Relaxed structures: amorphous Co58Nb16Si16B10

A learned potential made each cell by melting and quenching, and DFT then relaxed it at 0 K.

A cell of the glass, with its volume free (10 B, 58 Co, 16 Nb and 16 Si atoms), relaxed in r2SCAN:
100
Lattice="10.4552 0 0 0 10.4552 0 0 0 10.4552" pbc="T T T"
B 5.387 4.822 0.314
Co 2.444 7.992 0.323
Co 6.039 2.725 0.437
Co 3.382 5.582 0.427
Co 0.001 3.257 0.508
Nb 9.842 0.545 0.664
Si 6.517 8.642 0.803
Si 2.312 3.453 0.906
Nb 0.859 5.765 0.87
Co 8.807 8.734 1.068
Si 7.05 0.732 1.171
Co 8.346 2.597 1.274
Nb 4.088 1.297 1.381
Co 1.498 1.395 1.422
Si 0.541 8.368 1.529
Co 6.827 4.533 1.72
Si 7.851 6.637 1.741
Co 4.453 8.775 1.873
Co 4.441 3.913 1.981
Co 9.268 4.84 2.133
B 2.778 5.063 2.344
Nb 5.123 6.469 2.264
Co 2.273 9.616 2.279
Co 2.549 7.067 2.424
Co 6.198 2.268 2.82
Co 9.765 7.113 2.925
Co 5.841 10.273 2.87
Nb 0.079 2.824 2.999
Co 8.325 0.843 3.111
Co 2.474 3.135 3.2
B 2.311 1.023 3.272
B 3.865 10.33 3.311
Si 8.031 3.39 3.437
Nb 7.634 8.704 3.441
Co 0.997 5.241 3.499
Nb 0.103 10.203 3.459
Co 7.363 5.87 3.774
Si 5.68 4.339 3.885
Si 3.634 8.304 4.089
Co 1.276 7.884 4.254
Nb 4.352 1.857 4.388
Nb 3.464 5.733 4.542
Co 5.711 7.49 4.591
B 9.709 8.207 4.59
Co 6.839 0.71 4.843
Co 2.52 10.131 4.803
Co 1.1 1.703 4.939
Co 9.168 2.115 5.118
Nb 9.144 5.015 5.147
Co 4.955 9.87 5.248
Co 6.87 2.998 5.368
Si 2.477 3.492 5.45
Co 8.134 7.343 5.531
Co 8.884 9.858 5.456
Si 1.001 6.042 5.719
Co 4.687 3.923 6.008
Si 0.714 9.85 6.036
Si 6.71 8.885 6.236
Nb 6.187 5.729 6.312
Co 10.173 7.815 6.523
Co 2.125 7.968 6.529
Co 4.5 7.683 6.674
Co 2.416 1.445 6.802
Co 5.044 1.574 6.787
Nb 0.371 3.582 6.847
Co 2.762 5.378 6.952
Si 3.49 9.969 6.997
Nb 7.805 1.001 7.131
Co 10.277 1.137 7.077
B 6.188 3.25 7.183
Co 8.229 3.744 7.411
Co 3.411 3.238 7.764
Co 8.43 8.936 7.771
Nb 8.387 6.3 8.046
Co 5.682 10.097 7.961
Co 0.645 6.217 8.107
Co 1.373 10.086 8.275
Co 6.159 7.847 8.478
Co 4.283 5.842 8.575
Co 3.28 8.316 8.597
B 9.628 0.17 8.694
Co 6.124 4.53 8.748
Co 6.585 2.18 8.805
Co 3.83 1.071 8.903
Nb 1.259 1.967 9.142
Si 10.035 4.448 9.124
Co 9.043 2.112 9.217
Co 1.906 4.457 9.235
B 2.283 6.539 9.285
Nb 0.099 8.341 9.287
B 8.004 8.071 9.638
Co 7.622 10.152 9.704
B 5.732 0.762 9.869
Co 4.077 3.434 9.868
Co 8.033 4.245 10.101
Co 4.625 9.617 10.157
Co 6.696 6.36 10.312
Si 4.636 7.349 10.255
Co 9.216 6.481 10.41
Si 2.314 10.219 10.393

A cell of the glass, with its volume free (10 B, 58 Co, 16 Nb and 16 Si atoms), relaxed in r2SCAN:
100
Lattice="10.4991 0 0 0 10.4991 0 0 0 10.4991" pbc="T T T"
B 5.993 4.688 0.038
Nb 3.674 4.822 0.045
Co 0.932 3.852 0.1
Co 0.781 0.218 0.218
Si 4.381 0.635 0.319
Co 9.152 9.847 0.445
Co 7.642 5.668 0.457
Co 2.72 9.43 0.683
Co 7.126 8.002 0.831
Co 0.5 7.847 1.381
B 9.043 8.255 1.509
Co 8.383 1.561 1.631
Co 9.275 3.952 1.644
Co 5.655 6.191 1.588
Co 2.869 6.693 1.691
Co 5.96 1.107 1.789
Co 3.782 2.738 1.762
Nb 4.684 8.553 1.828
Si 0.734 5.219 1.86
B 1.803 0.25 1.968
Nb 6.705 3.561 1.999
Nb 1.141 2.525 2.389
Nb 7.561 9.856 2.43
Co 10.363 0.292 2.593
Co 3.667 0.436 2.569
Nb 8.638 6.334 2.6
Si 4.405 4.805 2.708
Co 1.974 8.867 2.82
Co 2.375 4.682 3.37
B 6.375 5.629 3.439
Co 0.88 6.741 3.423
Co 6.36 7.8 3.407
Si 9.05 2.588 3.497
Co 9.683 8.611 3.562
Si 5.227 2.028 3.656
Si 3.091 6.96 3.887
Co 10.397 4.423 4.034
Co 1.953 0.178 4.223
Co 7.938 4.518 4.205
Co 3.958 9.04 4.248
Co 3.012 2.291 4.257
Co 5.961 10.454 4.261
Co 8.585 0.408 4.418
B 4.01 0.529 4.587
Co 5.471 4.043 4.606
B 1.528 3.498 4.719
B 0.026 10.24 4.66
B 7.592 9.111 4.783
Co 0.267 1.851 4.85
Si 9.997 6.865 5.14
Co 7.746 7.005 5.117
Si 5.428 6.245 5.249
Co 1.461 8.449 5.175
Nb 7.403 2.446 5.58
Co 5.792 8.556 5.659
Nb 1.727 5.693 5.775
Co 9.373 9.042 5.937
Co 3.192 3.739 6.041
Co 3.671 7.362 6.021
Co 4.936 1.808 6.053
Co 9.263 5.064 6.292
Co 3.53 10.152 6.338
Co 6.957 4.908 6.406
Si 9.459 0.837 6.459
Si 0.433 3.487 6.486
Co 1.099 10.361 6.521
B 5.338 3.749 6.583
Nb 6.937 10.334 6.913
Si 2.769 1.729 7.191
Si 8.518 7.448 7.233
Co 6.319 6.967 7.335
Co 1.987 8.193 7.473
B 8.071 3.771 7.652
Co 0.571 1.615 8.038
Si 3.297 6.006 8.023
Nb 4.578 8.553 7.983
Co 8.449 1.847 8.12
Si 6.258 2.311 8.103
Co 4.1 3.338 8.141
Nb 0.285 6.47 8.063
Co 1.826 4.218 8.266
Co 4.624 0.784 8.46
Co 9.904 3.851 8.455
Co 5.888 4.7 8.51
Nb 9.64 9.687 8.496
Co 8.079 5.667 8.554
Nb 2.347 10.167 8.821
Si 7.214 8.4 9.082
Co 0.92 8.432 9.723
Co 5.56 6.717 9.752
Co 7.706 3.488 9.88
Co 3.274 7.49 9.902
Nb 7.103 0.525 9.988
Nb 2.485 2.213 10.019
Co 9.222 7.471 10.07
Co 5.297 9.274 10.074
Si 9.662 5.196 10.241
Nb 9.771 2.019 10.275
Co 5.324 2.727 10.26
Co 1.339 6.165 10.292

A cell of the glass, with its volume free (10 B, 58 Co, 16 Nb and 16 Si atoms), relaxed in r2SCAN:
100
Lattice="10.4722 0 0 0 10.4722 0 0 0 10.4722" pbc="T T T"
Co 4.459 2.623 0.324
Co 7.611 5.432 0.362
Co 0.092 8.489 0.449
Co 1.813 1.85 0.512
Co 2.797 4.255 0.461
Co 8.01 0.983 0.654
Nb 6.138 7.375 0.862
Co 1.345 6.238 1.022
Co 4.825 9.404 0.991
Co 9.765 2.524 1.292
Co 4.943 5.097 1.387
Si 5.584 0.976 1.514
Co 8.591 7.524 1.707
B 1.298 10.068 1.706
Nb 7.075 3.182 1.821
Nb 9.617 5.136 1.834
Co 3.26 0.683 1.928
Co 3.554 7.443 1.926
Si 7.233 9.403 1.902
Co 9.621 10.393 2.037
Si 3.7 3.11 2.335
Co 1.278 3.81 2.313
B 2.756 9.163 2.289
Co 7.296 5.529 2.788
Nb 0.638 7.932 2.83
B 8.826 1.791 2.888
Nb 0.838 1.538 3.052
Co 7.237 0.697 3.159
Nb 2.843 5.467 3.226
Si 5.218 6.584 3.155
Co 5.071 1.764 3.609
B 8.94 6.846 3.581
Nb 4.737 9.487 3.556
Co 8.723 9.098 3.724
Co 9.645 3.464 3.754
Co 5.234 4.261 3.835
B 3.177 1.164 3.925
Co 2.094 10.035 3.919
Co 0.256 5.806 4.203
Co 6.952 7.583 4.189
Co 2.767 7.725 4.289
B 6.882 9.586 4.346
Co 3.176 3.017 4.534
B 6.544 5.544 4.613
Co 9.194 0.968 4.733
Nb 7.414 2.982 4.679
Si 1.212 3.866 4.729
Si 0.066 9.627 4.978
Co 8.525 5.314 5.066
Co 4.834 6.419 5.295
Co 6.318 0.798 5.381
Co 9.196 7.573 5.463
Co 3.882 0.67 5.76
Nb 1.26 1.507 5.837
Co 2.458 5.542 5.827
Si 4.922 2.73 5.92
Co 5.617 8.99 5.993
Co 6.217 4.528 6.25
Nb 0.876 7.371 6.269
Co 2.022 9.564 6.256
Si 3.599 7.844 6.382
Nb 8.057 9.745 6.374
Co 10.353 4.042 6.499
Nb 7.014 6.874 6.647
B 8.295 4.164 6.814
Si 9.202 2.006 6.86
Co 2.623 3.343 6.974
Co 10.34 0.01 7.298
Co 7.043 2.486 7.302
Si 4.208 5.369 7.276
Co 9.33 5.902 7.531
Co 5.744 0.498 7.65
Co 3.845 9.605 7.768
Co 9.22 8.394 8.145
Co 2.157 0.683 8.242
Co 4.964 3.383 8.211
Co 0.562 2.43 8.34
Co 7.145 4.828 8.329
Co 6.687 8.664 8.344
Nb 1.395 5.043 8.437
B 0.25 7.096 8.397
Co 2.876 7.104 8.402
Co 1.13 8.895 8.469
Co 8.187 0.521 8.628
Si 2.825 2.781 9.123
Co 5.353 6.145 9.173
Si 7.789 6.896 9.2
Si 4.69 8.303 9.323
Nb 8.83 3.423 9.381
Co 6.452 1.909 9.637
Co 4.076 0.663 9.712
B 1.251 7.209 9.785
Si 6.344 10.15 9.941
Nb 10.37 0.402 9.995
Co 9.844 6.245 9.989
Si 5.998 4.1 10.109
Co 8.347 9.061 10.309
Co 0.546 3.941 10.461
Si 3.416 6.363 10.467
Nb 2.52 9.152 10.454

A cell of the glass, with its volume free (10 B, 58 Co, 16 Nb and 16 Si atoms), relaxed in r2SCAN:
100
Lattice="10.4595 0 0 0 10.4595 0 0 0 10.4595" pbc="T T T"
Si 2.092 5.574 0.185
B 10.272 6.867 0.162
Co 8.55 8.03 0.191
Co 0.261 9.158 0.218
Nb 4.791 10.097 0.176
Si 3.543 3.631 0.395
Co 1.289 3.308 0.782
Co 8.749 5.642 0.844
Co 7.092 9.909 0.8
Co 5.982 7.638 0.864
Co 0.152 1.053 1.029
Co 7.263 3.524 0.968
Si 9.519 3.436 1.142
Co 1.705 7.59 1.218
Co 3.868 8.162 1.215
Co 4.051 5.817 1.385
Co 2.449 10.077 1.385
Si 6.312 1.431 1.658
Co 0.39 5.425 1.796
Co 9.175 9.9 1.802
Co 3.893 1.502 1.994
Co 9.995 7.639 2.117
Co 5.156 3.503 2.223
Co 6.551 5.593 2.187
Co 2.674 3.964 2.511
Co 7.494 8.106 2.493
Co 8.535 1.782 2.626
Co 1.593 1.666 2.72
B 8.712 6.355 2.755
Co 5.17 9.686 2.841
Co 0.808 9.58 2.897
B 6.994 3.097 3.011
Co 8.505 4.398 3.048
Co 5.119 7.262 3.188
Si 7.358 10.264 3.231
Co 2.154 6.094 3.282
Co 2.973 8.339 3.323
Si 2.973 0.101 3.62
Nb 0.444 3.694 3.572
Si 4.296 5.128 3.643
B 1.042 7.738 3.934
Co 6.067 1.531 3.966
Si 10.233 0.819 4.059
Co 10.222 6.109 4.21
Co 7.623 6.541 4.313
Nb 3.594 2.529 4.409
Nb 9.285 8.636 4.418
Co 6.107 4.008 4.518
Si 6.312 8.427 4.837
Nb 8.492 2.811 5.108
Co 8.175 0.429 5.235
Co 1.805 9.248 5.246
Co 0.942 2.277 5.379
Co 5.608 6.127 5.409
Nb 3.204 6.896 5.443
Co 2.027 4.649 5.506
B 2.192 0.802 5.697
Nb 4.287 10.15 5.777
B 9.112 6.315 5.855
Co 7.787 4.975 6.021
Si 4.257 4.373 6.257
Nb 6.022 2.266 6.481
Nb 0.409 7.572 6.48
Co 0.048 10.378 6.465
Co 7.85 7.74 6.558
B 8.685 9.52 6.652
Co 6.585 9.964 6.735
Co 3.118 2.295 6.816
Nb 10.293 4.226 6.924
Co 5.236 7.741 6.948
B 7.975 3.532 7.361
Si 1.031 1.894 7.544
Co 2.741 8.113 7.457
Co 2.364 0.006 7.586
Si 1.979 5.776 7.739
Nb 8.645 1.341 7.779
Nb 6.268 5.333 7.778
B 0.997 9.166 8.218
Si 4.447 1.231 8.308
Co 4.523 9.46 8.3
Nb 9.028 6.343 8.391
Co 9.453 8.882 8.35
Co 4.403 3.666 8.488
Co 2.087 3.767 8.831
Nb 6.835 8.528 8.827
Co 6.561 0.553 8.955
Si 6.667 2.872 9.004
Co 0.177 0.413 9.054
Co 1.03 7.327 9.123
Co 8.547 3.922 9.278
Nb 4.107 6.912 9.298
Si 10.426 2.706 9.455
Co 0.183 5.025 9.715
Co 2.523 9.138 9.69
B 8.644 10.019 9.838
Nb 2.362 1.377 9.997
Si 7.056 6.18 10.041
Co 5.1 2.153 10.398
Co 5.488 4.695 10.383
Co 8.415 1.492 10.452
